Relaxed structures from a DFT study of the aqueous oxidation of the Si-Si bond of Si(GeH3)(SiH3)(OH)-SiH3 (a cluster model of SiGe) by peracetic acid; 3 further explicit waters, multistep oxidation

They can include metastable forms and fragments. Learned potentials proposed many of the starting structures.

The reactants' complex (2 C, 1 Ge, 20 H, 7 O and 3 Si atoms, singlet), relaxed in B3LYP-D4 in a continuum of water:
33
pbc="F F F"
O -0.187 0.736 0.261
Si -0.864 0.742 -1.283
Si -3.177 0.51 -0.969
Ge -0.005 -1.108 -2.552
Si -0.347 2.769 -2.357
O -0.64 -1.208 1.99
O -0.522 -2.325 1.105
C 0.752 -2.76 0.946
C 0.779 -3.998 0.103
O 1.714 -2.21 1.439
O 2.235 2.289 2.784
O -0.428 2.728 2.186
O 2.359 0.507 0.705
H 0.823 0.691 0.347
H -3.727 1.634 -0.164
H -3.852 0.496 -2.294
H -3.477 -0.766 -0.267
H 1.465 -1.372 -2.165
H -0.811 -2.397 -2.299
H -0.06 -0.796 -4.062
H -0.997 2.806 -3.694
H 1.123 2.907 -2.542
H -0.83 3.929 -1.561
H -0.532 -0.433 1.358
H 1.527 -3.862 -0.69
H 1.101 -4.834 0.743
H -0.202 -4.223 -0.332
H 2.321 1.886 3.661
H 1.27 2.48 2.683
H -1.061 2.451 2.865
H -0.476 2.031 1.493
H 2.42 1.1 1.497
H 2.307 -0.4 1.063

The products' complex (2 C, 1 Ge, 20 H, 7 O and 3 Si atoms, singlet), relaxed in B3LYP-D4 in a continuum of water:
33
pbc="F F F"
O -0.254 1.042 0.782
Si 0.53 -0.259 1.43
Si 0.338 -0.064 3.765
Ge 2.772 -0.383 0.595
Si -0.592 -3.195 1.375
O -0.273 -1.631 0.923
O 0.605 1.915 -1.567
C 1.065 1.316 -2.544
C 2.2 1.856 -3.362
O 0.625 0.145 -2.941
O -3.522 0.564 -1.341
O -1.305 -0.979 -1.681
O -2.911 1.657 1.092
H -0.012 1.329 -0.141
H 0.924 -1.257 4.43
H -1.09 0.054 4.165
H 1.07 1.145 4.225
H 2.777 -0.663 -0.921
H 3.534 0.933 0.852
H 3.538 -1.525 1.296
H -1.715 -3.675 0.541
H -0.963 -3.223 2.81
H 0.607 -4.035 1.153
H -1.949 1.442 1.063
H 3.11 1.297 -3.089
H 2.018 1.694 -4.434
H 2.356 2.921 -3.15
H -3.565 1.296 -1.976
H -3.371 0.995 -0.462
H -0.147 -0.228 -2.371
H -1.028 -1.217 -0.776
H -2.108 -0.405 -1.57
H -3.263 1.137 1.83

An intermediate (2 C, 1 Ge, 20 H, 7 O and 3 Si atoms, singlet), relaxed in B3LYP-D4 in a continuum of water:
33
pbc="F F F"
O -0.663 0.408 1.08
Si -0.575 0.559 -0.687
Si -1.404 -1.256 -1.931
Ge -2.818 1.736 -0.698
Si 0.446 2.406 -1.756
O 1.145 -0.101 -0.557
O 1.182 -1.443 0.017
C 2.061 -2.25 -0.607
C 2.023 -3.627 -0.01
O 2.766 -1.895 -1.53
O 1.273 0.219 2.688
O -2.718 0.602 2.616
O 3.226 0.892 0.944
H 0.159 0.312 1.72
H -2.251 -0.726 -3.036
H -0.378 -2.154 -2.531
H -2.287 -2.094 -1.071
H -3.116 2.403 -2.075
H -4.057 0.821 -0.455
H -2.995 2.892 0.334
H 0.169 3.641 -0.97
H -0.216 2.566 -3.08
H 1.915 2.339 -1.987
H 2.558 0.643 0.264
H 1.562 -4.302 -0.749
H 3.055 -3.964 0.167
H 1.445 -3.659 0.922
H 1.148 0.863 3.403
H -3.234 1.412 2.464
H -3.346 -0.123 2.465
H -1.513 0.51 1.632
H 2.074 0.525 2.185
H 3.362 1.845 0.829

A reactant or product on its own (1 Ge, 10 H, 2 O and 3 Si atoms, singlet), relaxed in B3LYP-D4 in a continuum of water:
16
pbc="F F F"
O 2.038 0.91 0.672
Si 0.622 0.379 -0.014
Si 0.132 1.94 -1.697
Ge 0.855 -1.882 -0.784
O -0.581 0.436 1.112
Si -1.81 -0.284 1.936
H 2.487 0.344 1.319
H 1.188 1.934 -2.744
H -1.166 1.591 -2.333
H 0.03 3.311 -1.128
H 1.918 -1.969 -1.9
H -0.478 -2.412 -1.353
H 1.289 -2.817 0.366
H -1.765 -1.751 1.724
H -3.104 0.249 1.448
H -1.657 0.021 3.377
